Relaxed structures from a DFT study of these cases:
- tricarbonyl(trimethylenemethane)ruthenium adsorbed on a full inhibitor layer of butylphosphonic acid (bound by BuPO3H2 + OH* → PC4H10O3* + H2O; 5.6 per nm²) on Cu2O(100) with 5.6 bridging OH per nm² (a model of copper's native oxide)
- the reaction [C4H10O3P]* + Ru(tmm)(CO)3 → [C4H10O3P]Ru(tmm)(CO)2* + CO (Ru(tmm)(CO)3 = tricarbonyl(trimethylenemethane)ruthenium) at a full inhibitor layer of butylphosphonic acid (bound by BuPO3H2 + OH* → PC4H10O3* + H2O; 5.6 per nm²) on Cu2O(100) with 5.6 bridging OH per nm² (a model of copper's native oxide)
- tricarbonyl(trimethylenemethane)ruthenium adsorbed on a full inhibitor layer of butylphosphonic acid (bound by BuPO3H2 + OH* → PC4H10O3* + H2O; 5.6 per nm²), less one molecule per cell, on Cu2O(100) with 5.6 bridging OH per nm² (a model of copper's native oxide)
- the reaction Ru(tmm)(CO)3 → Ru(tmm)(CO)2* + CO (Ru(tmm)(CO)3 = tricarbonyl(trimethylenemethane)ruthenium) at a full inhibitor layer of butylphosphonic acid (bound by BuPO3H2 + OH* → PC4H10O3* + H2O; 5.6 per nm²), less one molecule per cell, on Cu2O(100) with 5.6 bridging OH per nm² (a model of copper's native oxide)
- the reaction [C4H10O3P]* + Ru(tmm)(CO)3 → [C4H10O3P]Ru(tmm)(CO)2* + CO (Ru(tmm)(CO)3 = tricarbonyl(trimethylenemethane)ruthenium) at a full inhibitor layer of butylphosphonic acid (bound by BuPO3H2 + OH* → PC4H10O3* + H2O; 5.6 per nm²), less one molecule per cell, on Cu2O(100) with 5.6 bridging OH per nm² (a model of copper's native oxide)
- the reaction O-H* + Ru(tmm)(CO)3 → O-Ru(CO)3(tmm·H)* (Ru(tmm)(CO)3 = tricarbonyl(trimethylenemethane)ruthenium) at a full inhibitor layer of butylphosphonic acid (bound by BuPO3H2 + OH* → PC4H10O3* + H2O; 5.6 per nm²), less one molecule per cell, on Cu2O(100) with 5.6 bridging OH per nm² (a model of copper's native oxide)

They can include metastable forms and reference structures, such as a clean host or a free molecule. Learned potentials proposed many of the starting structures, and made any amorphous part.

A slab (C39Cu64H94O59P8Ru), relaxed in r2SCAN+rVV10 with the first 56 atoms held:
265
Lattice="11.9648 0 0 0 11.9648 0 0 0 35" pbc="T T F"
H 2.984 0.804 6.008
H 8.967 0.816 6.012
H 5.975 3.802 6.002
H 11.955 3.81 6.005
H 2.991 6.791 6.003
H 8.97 6.787 6
H 5.982 9.79 6.003
H 11.963 9.783 6.015
O 5.976 2.989 6.521
O 11.957 2.994 6.521
O 2.989 5.976 6.522
O 8.971 5.975 6.521
O 5.98 8.975 6.521
O 11.962 8.967 6.53
O 2.984 11.954 6.526
O 8.966 11.963 6.525
Cu 1.565 0.014 7.71
Cu 4.402 0.014 7.711
Cu 7.549 0.019 7.712
Cu 10.384 0.017 7.71
Cu 1.411 3.013 7.706
Cu 4.558 3.011 7.706
Cu 7.394 3.013 7.707
Cu 10.54 3.014 7.707
Cu 1.57 6.001 7.707
Cu 4.406 5.999 7.708
Cu 7.552 5.999 7.706
Cu 10.388 6.001 7.708
Cu 1.416 8.988 7.714
Cu 4.563 8.997 7.707
Cu 7.397 8.995 7.708
Cu 10.542 8.988 7.713
O 5.975 0.001 8.656
O 2.984 2.989 8.651
O 8.967 2.991 8.653
O 5.98 5.982 8.652
O 11.962 5.983 8.652
O 2.992 8.972 8.655
O 8.968 8.971 8.656
O 11.957 11.963 8.655
Cu 2.983 1.487 9.713
Cu 5.978 1.505 9.71
Cu 8.969 1.488 9.714
Cu 11.959 1.503 9.708
Cu 2.985 4.491 9.708
Cu 5.98 4.481 9.716
Cu 8.97 4.493 9.71
Cu 11.96 4.482 9.714
Cu 2.989 7.469 9.715
Cu 5.978 7.486 9.708
Cu 8.969 7.469 9.718
Cu 11.961 7.485 9.71
Cu 2.986 10.476 9.71
Cu 5.977 10.463 9.717
Cu 8.969 10.476 9.71
Cu 11.958 10.46 9.715
O 5.975 2.99 10.79
O 11.959 2.989 10.786
O 2.985 5.977 10.787
O 8.965 5.978 10.79
O 5.971 8.97 10.789
O 11.957 8.969 10.791
O 2.983 11.962 10.79
O 8.963 11.962 10.789
Cu 1.456 2.947 11.901
Cu 7.436 2.95 11.906
Cu 4.502 2.955 11.887
Cu 10.487 2.957 11.885
Cu 1.513 5.949 11.886
Cu 4.445 5.94 11.905
Cu 7.491 5.948 11.887
Cu 10.428 5.942 11.903
Cu 1.452 8.934 11.91
Cu 4.501 8.94 11.891
Cu 7.432 8.932 11.906
Cu 10.484 8.938 11.89
Cu 1.513 11.926 11.89
Cu 4.442 11.923 11.91
Cu 7.492 11.93 11.89
Cu 10.425 11.921 11.904
O 2.987 2.909 12.904
O 8.972 2.917 12.902
O 5.977 5.91 12.906
O 11.962 5.914 12.901
O 2.986 8.905 12.91
O 8.966 8.9 12.905
O 5.977 11.891 12.91
O 11.959 11.882 12.904
Cu 5.865 1.572 13.785
Cu 11.858 1.566 13.775
Cu 2.882 4.559 13.777
Cu 8.853 4.564 13.776
Cu 5.872 7.556 13.785
Cu 11.85 7.558 13.785
Cu 2.878 10.547 13.793
Cu 8.866 10.544 13.785
Cu 2.95 1.324 13.906
Cu 8.94 1.333 13.9
Cu 5.939 4.323 13.902
Cu 11.932 4.328 13.894
Cu 2.952 7.319 13.904
Cu 8.922 7.316 13.902
Cu 5.94 10.309 13.909
Cu 11.919 10.301 13.907
O 5.879 2.893 15.188
O 11.882 2.893 15.172
O 2.901 5.884 15.179
O 8.866 5.883 15.181
O 5.889 8.878 15.19
O 11.861 8.873 15.195
O 2.89 11.864 15.2
O 8.888 11.868 15.183
O 2.392 2.791 15.68
O 8.354 2.793 15.681
O 5.377 5.793 15.684
O 11.343 5.794 15.675
O 2.371 8.784 15.7
O 8.364 8.784 15.696
O 5.363 11.766 15.705
O 11.362 11.761 15.693
P 1 2.704 16.282
P 6.966 2.702 16.293
P 3.986 5.696 16.287
P 9.956 5.692 16.284
P 0.981 8.682 16.302
P 6.973 8.689 16.298
P 3.972 11.675 16.31
P 9.969 11.68 16.294
H 0.228 0.628 16.38
H 6.193 0.626 16.39
H 3.223 3.618 16.373
H 9.188 3.613 16.367
H 0.212 6.607 16.378
H 6.207 6.615 16.383
H 3.2 9.603 16.401
H 9.192 9.61 16.393
O 9.737 4.308 16.943
O 0.766 1.331 16.956
O 6.739 1.326 16.965
O 3.76 4.316 16.953
O 0.757 7.298 16.961
O 6.744 7.311 16.965
O 3.741 10.299 16.982
O 9.728 10.31 16.973
H 4.131 1.845 17.339
H 10.13 1.857 17.303
H 1.154 4.844 17.296
H 7.126 4.837 17.322
H 4.136 7.827 17.325
H 10.11 7.817 17.335
H 7.127 10.82 17.333
H 1.131 10.806 17.358
C 9.777 0.881 17.639
C 0.803 3.866 17.629
C 6.775 3.857 17.648
C 3.785 6.845 17.647
C 9.756 6.834 17.649
C 3.777 0.866 17.666
C 0.775 9.823 17.669
C 6.775 9.839 17.657
H 2.705 0.95 17.848
H 8.705 0.967 17.822
H 5.703 3.939 17.832
H 11.696 3.948 17.81
H 2.712 6.924 17.826
H 8.683 6.914 17.828
H 5.703 9.92 17.84
H 11.666 9.904 17.843
H 5.564 0.286 18.743
H 11.564 0.306 18.723
H 2.592 3.31 18.721
H 8.567 3.306 18.73
H 5.573 6.282 18.732
H 11.541 6.269 18.734
H 8.564 9.257 18.733
H 2.555 9.25 18.761
C 4.502 0.432 18.944
C 10.502 0.459 18.92
C 1.527 3.445 18.913
C 7.501 3.422 18.926
C 4.507 6.407 18.925
C 10.473 6.381 18.924
C 1.487 9.369 18.948
C 7.502 9.402 18.933
H 7.124 2.446 19.247
H 4.124 5.433 19.247
H 10.097 5.398 19.227
H 1.138 2.48 19.255
H 1.103 8.389 19.252
H 7.105 8.438 19.269
H 4.105 11.434 19.283
H 10.1 11.468 19.273
H 10.676 2.484 19.615
H 1.66 5.467 19.623
H 4.663 2.448 19.669
H 7.618 5.428 19.686
H 4.626 8.414 19.68
H 10.594 8.37 19.731
H 1.619 11.359 19.75
H 7.657 11.416 19.66
C 10.346 1.515 20.009
C 7.308 4.438 20.046
C 1.346 4.489 20.009
C 4.319 7.425 20.044
C 7.343 10.436 20.042
C 4.346 1.469 20.051
C 10.274 7.374 20.063
C 1.291 10.366 20.084
H 9.285 1.631 20.248
H 0.28 4.584 20.24
H 3.287 1.573 20.307
H 6.241 4.522 20.278
H 3.253 7.508 20.28
H 9.204 7.46 20.285
H 0.222 10.458 20.308
H 6.282 10.537 20.292
H 6.21 1.049 21.08
H 0.224 1.08 21.076
H 9.155 4.038 21.115
H 3.189 4.091 21.086
H 0.143 6.954 21.144
H 6.172 7.033 21.105
H 9.207 10.03 21.081
H 3.124 9.924 21.16
C 5.143 1.128 21.303
C 11.118 1.186 21.277
C 8.081 4.09 21.311
C 2.115 4.164 21.28
C 11.03 6.989 21.326
C 5.098 7.082 21.306
C 2.048 9.977 21.346
C 8.138 10.099 21.295
H 4.821 0.172 21.726
H 10.769 0.245 21.71
H 7.772 3.119 21.707
H 1.795 3.208 21.698
H 10.725 6 21.681
H 4.794 6.111 21.705
H 1.725 8.998 21.713
H 7.827 9.138 21.715
H 10.994 1.969 22.03
H 1.964 4.932 22.043
H 5.013 1.89 22.074
H 7.92 4.835 22.093
H 10.849 7.704 22.129
H 4.937 7.829 22.086
H 1.884 10.701 22.147
H 8.002 10.859 22.068
O 2.414 1.25 23.257
O 11.042 9.992 23.333
C 1.614 0.824 23.957
C 11.519 10.785 24.007
O 10.175 2.259 24.874
C 10.976 1.448 24.974
Ru 0.348 0.095 25.189
H 1.49 9.606 26.098
H 2.803 10.89 26.063
C 1.758 10.649 26.212
H 2.335 1.191 26.925
H 11.225 10.145 27.009
C 1.3 0.899 27.053
C 11.541 11.176 27.1
C 0.976 11.471 27.082
H 0.674 1.591 27.602
H 10.878 11.832 27.649

A slab (C39Cu64H94O59P8Ru), relaxed in r2SCAN+rVV10 with the first 56 atoms held:
265
Lattice="11.9648 0 0 0 11.9648 0 0 0 35" pbc="T T F"
H 2.984 0.804 6.008
H 8.967 0.816 6.012
H 5.975 3.802 6.002
H 11.955 3.81 6.005
H 2.991 6.791 6.003
H 8.97 6.787 6
H 5.982 9.79 6.003
H 11.963 9.783 6.015
O 5.976 2.989 6.521
O 11.957 2.994 6.521
O 2.989 5.976 6.522
O 8.971 5.975 6.521
O 5.98 8.975 6.521
O 11.962 8.967 6.53
O 2.984 11.954 6.526
O 8.966 11.963 6.525
Cu 1.565 0.014 7.71
Cu 4.402 0.014 7.711
Cu 7.549 0.019 7.712
Cu 10.384 0.017 7.71
Cu 1.411 3.013 7.706
Cu 4.558 3.011 7.706
Cu 7.394 3.013 7.707
Cu 10.54 3.014 7.707
Cu 1.57 6.001 7.707
Cu 4.406 5.999 7.708
Cu 7.552 5.999 7.706
Cu 10.388 6.001 7.708
Cu 1.416 8.988 7.714
Cu 4.563 8.997 7.707
Cu 7.397 8.995 7.708
Cu 10.542 8.988 7.713
O 5.975 0.001 8.656
O 2.984 2.989 8.651
O 8.967 2.991 8.653
O 5.98 5.982 8.652
O 11.962 5.983 8.652
O 2.992 8.972 8.655
O 8.968 8.971 8.656
O 11.957 11.963 8.655
Cu 2.983 1.487 9.713
Cu 5.978 1.505 9.71
Cu 8.969 1.488 9.714
Cu 11.959 1.503 9.708
Cu 2.985 4.491 9.708
Cu 5.98 4.481 9.716
Cu 8.97 4.493 9.71
Cu 11.96 4.482 9.714
Cu 2.989 7.469 9.715
Cu 5.978 7.486 9.708
Cu 8.969 7.469 9.718
Cu 11.961 7.485 9.71
Cu 2.986 10.476 9.71
Cu 5.977 10.463 9.717
Cu 8.969 10.476 9.71
Cu 11.958 10.46 9.715
O 5.972 2.99 10.79
O 11.963 2.989 10.786
O 2.981 5.976 10.788
O 8.967 5.978 10.791
O 5.972 8.97 10.789
O 11.956 8.969 10.791
O 2.984 11.962 10.789
O 8.963 11.962 10.789
Cu 1.458 2.949 11.904
Cu 4.499 2.96 11.887
Cu 7.436 2.95 11.901
Cu 10.489 2.957 11.882
Cu 4.442 5.942 11.904
Cu 7.492 5.949 11.886
Cu 10.43 5.942 11.905
Cu 1.51 5.952 11.887
Cu 1.452 8.933 11.909
Cu 4.501 8.939 11.89
Cu 7.433 8.931 11.906
Cu 10.483 8.94 11.89
Cu 1.513 11.928 11.888
Cu 4.444 11.922 11.908
Cu 7.49 11.932 11.888
Cu 10.426 11.921 11.903
O 2.987 2.918 12.911
O 8.972 2.917 12.897
O 5.976 5.915 12.903
O 11.961 5.917 12.909
O 2.986 8.902 12.91
O 8.967 8.9 12.907
O 5.977 11.89 12.91
O 11.96 11.885 12.903
Cu 5.855 1.574 13.781
Cu 11.858 1.57 13.774
Cu 2.865 4.567 13.783
Cu 8.861 4.564 13.772
Cu 5.872 7.56 13.784
Cu 11.843 7.561 13.791
Cu 2.882 10.547 13.788
Cu 8.851 10.545 13.782
Cu 2.97 1.332 13.907
Cu 8.932 1.333 13.895
Cu 5.935 4.331 13.898
Cu 11.947 4.33 13.901
Cu 2.94 7.32 13.907
Cu 8.945 7.318 13.905
Cu 5.957 10.309 13.91
Cu 11.92 10.304 13.906
O 5.87 2.899 15.182
O 11.892 2.892 15.178
O 2.876 5.89 15.192
O 8.891 5.881 15.181
O 5.902 8.877 15.193
O 11.854 8.88 15.2
O 2.912 11.865 15.194
O 8.868 11.869 15.183
O 2.401 2.788 15.696
O 8.346 2.799 15.669
O 5.353 5.801 15.683
O 11.367 5.788 15.694
O 2.363 8.786 15.7
O 8.376 8.77 15.707
O 5.385 11.758 15.708
O 11.344 11.77 15.682
P 1.006 2.693 16.289
P 6.96 2.715 16.284
P 3.966 5.707 16.295
P 9.973 5.683 16.288
P 0.974 8.696 16.308
P 6.982 8.679 16.303
P 3.991 11.669 16.305
P 9.954 11.686 16.289
H 0.22 0.622 16.371
H 6.204 0.634 16.393
H 3.219 3.624 16.391
H 9.191 3.61 16.359
H 0.221 6.619 16.401
H 6.193 6.612 16.382
H 3.202 9.601 16.394
H 9.196 9.608 16.398
O 0.772 1.313 16.949
O 9.749 4.295 16.937
O 6.733 1.345 16.968
O 3.744 4.332 16.972
O 0.744 7.322 16.986
O 6.745 7.298 16.964
O 3.754 10.291 16.971
O 9.722 10.318 16.976
H 4.14 1.837 17.341
H 10.12 1.864 17.292
H 1.149 4.823 17.333
H 7.131 4.855 17.295
H 4.129 7.841 17.324
H 1.137 10.832 17.332
H 10.113 7.803 17.354
H 7.133 10.807 17.35
C 9.762 0.891 17.63
C 6.773 3.881 17.63
C 3.793 0.855 17.664
C 0.802 3.839 17.651
C 9.763 6.816 17.66
C 3.772 6.863 17.65
C 6.783 9.823 17.668
C 0.779 9.854 17.661
H 2.721 0.931 17.848
H 8.691 0.981 17.811
H 11.693 3.913 17.83
H 5.702 3.971 17.811
H 2.7 6.949 17.83
H 8.689 6.89 17.835
H 11.671 9.941 17.84
H 5.711 9.901 17.851
H 5.586 0.29 18.74
H 11.546 0.327 18.721
H 2.592 3.285 18.737
H 8.557 3.323 18.721
H 5.557 6.297 18.736
H 11.549 6.254 18.746
H 8.574 9.248 18.743
H 2.562 9.282 18.747
C 4.521 0.419 18.939
C 10.482 0.471 18.915
C 1.524 3.397 18.928
C 7.492 3.456 18.913
C 4.492 6.427 18.93
C 10.479 6.356 18.933
C 1.498 9.423 18.943
C 7.509 9.378 18.941
H 1.15 2.417 19.241
H 10.109 5.367 19.223
H 7.104 2.489 19.25
H 4.105 5.456 19.257
H 7.123 8.404 19.261
H 1.103 8.458 19.28
H 4.137 11.412 19.268
H 10.086 11.476 19.263
H 10.63 2.497 19.615
H 7.631 5.472 19.639
H 4.656 2.428 19.685
H 1.629 5.398 19.702
H 4.629 8.436 19.677
H 1.645 11.439 19.668
H 7.646 11.38 19.709
H 10.58 8.335 19.767
C 10.314 1.522 20.006
C 7.311 4.492 20.016
C 4.312 7.452 20.044
C 1.332 10.459 20.049
C 4.347 1.442 20.056
C 1.323 4.404 20.054
C 10.266 7.332 20.083
C 7.334 10.391 20.067
H 6.245 4.591 20.245
H 3.284 1.532 20.3
H 9.252 1.624 20.25
H 0.255 4.482 20.282
H 9.195 7.406 20.299
H 3.246 7.547 20.278
H 6.27 10.48 20.311
H 0.27 10.556 20.298
H 6.208 1.045 21.104
H 0.203 1.123 21.066
H 3.168 4.013 21.131
H 9.148 4.073 21.092
H 6.158 7.046 21.111
H 9.193 9.994 21.119
H 3.192 10.056 21.091
H 0.133 6.931 21.175
C 5.137 1.1 21.312
C 11.095 1.198 21.269
C 2.092 4.054 21.32
C 8.075 4.154 21.287
C 11.018 6.935 21.345
C 5.084 7.105 21.309
C 8.119 10.033 21.322
C 2.122 10.124 21.306
H 4.832 0.132 21.719
H 10.775 0.241 21.689
H 1.79 3.077 21.708
H 7.745 3.199 21.702
H 10.732 5.931 21.672
H 4.771 6.138 21.71
H 7.823 9.054 21.708
H 1.805 9.166 21.727
H 10.949 1.963 22.034
H 4.989 1.851 22.092
H 1.919 4.793 22.106
H 7.931 4.919 22.053
H 4.927 7.856 22.087
H 7.952 10.768 22.113
H 1.982 10.886 22.076
H 10.812 7.626 22.163
O 11.326 9.896 23.254
O 8.182 1.282 23.423
C 10.904 10.662 23.992
C 8.963 0.787 24.098
H 0.825 1.091 24.409
H 11.555 2.449 24.484
C 11.909 1.506 24.883
Ru 10.282 0.005 25.237
C 9.088 10.825 26.195
H 0.933 11.389 26.229
C 11.65 1.199 26.255
H 10.002 2.604 26.388
C 10.388 1.659 26.747
C 0.047 11.84 26.657
O 8.393 10.153 26.807
H 11.737 11.504 27.649
H 10.077 1.363 27.741

A slab (C39Cu64H94O59P8Ru), relaxed in r2SCAN+rVV10 with the first 56 atoms held:
265
Lattice="11.9648 0 0 0 11.9648 0 0 0 35" pbc="T T F"
H 2.984 0.804 6.008
H 8.967 0.816 6.012
H 5.975 3.802 6.002
H 11.955 3.81 6.005
H 2.991 6.791 6.003
H 8.97 6.787 6
H 5.982 9.79 6.003
H 11.963 9.783 6.015
O 5.976 2.989 6.521
O 11.957 2.994 6.521
O 2.989 5.976 6.522
O 8.971 5.975 6.521
O 5.98 8.975 6.521
O 11.962 8.967 6.53
O 2.984 11.954 6.526
O 8.966 11.963 6.525
Cu 1.565 0.014 7.71
Cu 4.402 0.014 7.711
Cu 7.549 0.019 7.712
Cu 10.384 0.017 7.71
Cu 1.411 3.013 7.706
Cu 4.558 3.011 7.706
Cu 7.394 3.013 7.707
Cu 10.54 3.014 7.707
Cu 1.57 6.001 7.707
Cu 4.406 5.999 7.708
Cu 7.552 5.999 7.706
Cu 10.388 6.001 7.708
Cu 1.416 8.988 7.714
Cu 4.563 8.997 7.707
Cu 7.397 8.995 7.708
Cu 10.542 8.988 7.713
O 5.975 0.001 8.656
O 2.984 2.989 8.651
O 8.967 2.991 8.653
O 5.98 5.982 8.652
O 11.962 5.983 8.652
O 2.992 8.972 8.655
O 8.968 8.971 8.656
O 11.957 11.963 8.655
Cu 2.983 1.487 9.713
Cu 5.978 1.505 9.71
Cu 8.969 1.488 9.714
Cu 11.959 1.503 9.708
Cu 2.985 4.491 9.708
Cu 5.98 4.481 9.716
Cu 8.97 4.493 9.71
Cu 11.96 4.482 9.714
Cu 2.989 7.469 9.715
Cu 5.978 7.486 9.708
Cu 8.969 7.469 9.718
Cu 11.961 7.485 9.71
Cu 2.986 10.476 9.71
Cu 5.977 10.463 9.717
Cu 8.969 10.476 9.71
Cu 11.958 10.46 9.715
O 5.975 2.991 10.79
O 11.959 2.99 10.786
O 2.983 5.977 10.788
O 8.968 5.978 10.791
O 5.972 8.97 10.789
O 11.959 8.97 10.791
O 2.984 11.962 10.789
O 8.966 11.963 10.789
Cu 1.456 2.969 11.902
Cu 4.501 2.978 11.886
Cu 7.438 2.971 11.904
Cu 10.487 2.979 11.884
Cu 1.511 5.971 11.887
Cu 4.445 5.959 11.903
Cu 7.493 5.967 11.886
Cu 10.43 5.962 11.906
Cu 7.435 8.95 11.903
Cu 1.455 8.953 11.909
Cu 4.501 8.96 11.888
Cu 10.485 8.959 11.888
Cu 1.512 11.949 11.887
Cu 4.445 11.944 11.906
Cu 10.429 11.941 11.903
Cu 7.492 11.952 11.886
O 2.987 2.955 12.906
O 8.972 2.957 12.903
O 5.978 5.945 12.904
O 11.963 5.953 12.908
O 2.988 8.94 12.911
O 8.968 8.934 12.904
O 5.979 11.93 12.907
O 11.961 11.924 12.905
Cu 5.861 1.611 13.785
Cu 11.854 1.608 13.779
Cu 2.875 4.601 13.784
Cu 8.859 4.602 13.784
Cu 5.87 7.59 13.784
Cu 11.847 7.596 13.792
Cu 2.876 10.585 13.79
Cu 8.858 10.579 13.782
Cu 2.962 1.371 13.904
Cu 8.942 1.374 13.899
Cu 5.945 4.362 13.903
Cu 11.94 4.369 13.902
Cu 2.957 7.357 13.906
Cu 8.942 7.353 13.905
Cu 5.954 10.347 13.904
Cu 11.929 10.342 13.907
O 5.883 2.934 15.19
O 11.886 2.935 15.18
O 2.899 5.927 15.188
O 8.884 5.923 15.19
O 5.899 8.915 15.186
O 11.867 8.917 15.2
O 2.901 11.908 15.194
O 8.885 11.907 15.181
O 2.396 2.836 15.687
O 8.359 2.841 15.683
O 5.375 5.833 15.688
O 11.359 5.832 15.695
O 2.376 8.822 15.701
O 8.374 8.816 15.696
O 5.375 11.807 15.696
O 11.36 11.807 15.686
P 1.005 2.744 16.288
P 6.971 2.747 16.294
P 3.986 5.741 16.294
P 9.968 5.733 16.296
P 0.987 8.729 16.306
P 6.982 8.726 16.295
P 3.985 11.718 16.301
P 9.969 11.722 16.289
H 0.232 0.67 16.378
H 6.208 0.67 16.388
H 3.226 3.664 16.386
H 9.196 3.659 16.38
H 0.223 6.655 16.399
H 6.209 6.654 16.388
H 3.211 9.646 16.395
H 9.203 9.648 16.392
O 0.773 1.366 16.955
O 6.747 1.369 16.965
O 3.759 4.364 16.966
O 9.743 4.351 16.959
O 0.758 7.353 16.98
O 6.749 7.35 16.967
O 3.753 10.341 16.973
O 9.735 10.35 16.97
H 4.143 1.887 17.335
H 10.127 1.898 17.297
H 1.156 4.877 17.322
H 7.13 4.879 17.325
H 4.142 7.874 17.326
H 10.12 7.86 17.345
H 1.143 10.863 17.338
H 7.133 10.861 17.322
C 9.775 0.921 17.634
C 0.807 3.895 17.646
C 6.782 9.881 17.649
C 3.791 0.906 17.659
C 6.777 3.9 17.651
C 3.789 6.894 17.651
C 9.766 6.877 17.661
C 0.789 9.884 17.663
H 2.718 0.988 17.84
H 8.704 1.006 17.82
H 5.705 3.983 17.832
H 11.699 3.974 17.828
H 2.716 6.976 17.831
H 8.693 6.957 17.839
H 5.709 9.962 17.829
H 11.682 9.967 17.843
H 5.579 0.346 18.743
H 11.567 0.352 18.708
H 2.598 3.342 18.729
H 8.564 3.337 18.735
H 5.575 6.326 18.736
H 11.551 6.305 18.743
H 2.576 9.314 18.746
H 8.57 9.317 18.733
C 4.513 0.469 18.938
C 10.506 0.501 18.912
C 1.532 3.459 18.923
C 7.498 3.464 18.93
C 10.485 6.427 18.936
C 4.51 6.459 18.93
C 1.511 9.45 18.943
C 7.505 9.451 18.928
H 1.155 2.482 19.243
H 10.101 5.449 19.247
H 7.113 2.492 19.257
H 4.121 5.49 19.26
H 1.121 8.482 19.275
H 7.116 8.483 19.263
H 4.132 11.459 19.26
H 10.11 11.508 19.266
H 10.648 2.531 19.597
H 4.639 2.475 19.695
H 1.638 5.465 19.682
H 7.633 5.472 19.679
H 10.618 8.421 19.727
H 4.647 8.47 19.67
H 1.653 11.464 19.677
H 7.627 11.469 19.652
C 10.356 1.555 20.003
C 1.338 4.473 20.045
C 7.316 4.487 20.045
C 4.333 7.486 20.042
C 7.33 10.485 20.034
C 4.327 1.487 20.057
C 10.297 7.428 20.07
C 1.342 10.481 20.053
H 3.26 1.576 20.291
H 9.3 1.646 20.278
H 0.272 4.549 20.281
H 6.25 4.581 20.277
H 9.23 7.518 20.3
H 3.269 7.58 20.28
H 0.279 10.577 20.302
H 6.269 10.568 20.29
H 0.282 1.188 21.007
H 6.174 1.09 21.13
H 3.193 4.092 21.105
H 9.159 4.076 21.114
H 0.175 7.009 21.137
H 6.185 7.085 21.102
H 3.205 10.079 21.092
H 9.205 10.116 21.05
C 11.181 1.253 21.243
C 5.098 1.139 21.322
C 2.119 4.132 21.306
C 8.085 4.138 21.311
C 11.064 7.047 21.328
C 5.112 7.145 21.305
C 2.136 10.145 21.308
C 8.138 10.164 21.284
H 4.79 0.168 21.718
H 10.888 0.3 21.693
H 1.823 3.16 21.706
H 7.769 3.172 21.713
H 10.761 6.061 21.69
H 4.8 6.18 21.713
H 1.828 9.181 21.725
H 7.849 9.197 21.706
H 11.056 2.031 22
H 4.932 1.883 22.105
H 1.953 4.877 22.088
H 7.93 4.888 22.089
H 10.892 7.763 22.134
H 4.96 7.9 22.08
H 2.001 10.909 22.079
H 7.994 10.927 22.053
H 10.125 9.918 23.139
H 11.962 9.939 23.236
O 8.658 1.275 23.67
C 11.012 10.036 23.749
O 1.326 1.313 23.934
C 9.513 0.76 24.229
C 0.419 0.786 24.393
C 10.937 9.707 25.138
Ru 10.91 11.787 25.14
H 8.776 9.889 25.187
H 1.107 9.944 25.443
C 9.687 10.014 25.761
C 0.132 10.044 25.904
C 10.801 0.797 26.783
H 9.595 9.898 26.834
H 0.098 9.93 26.98
O 10.734 1.342 27.787
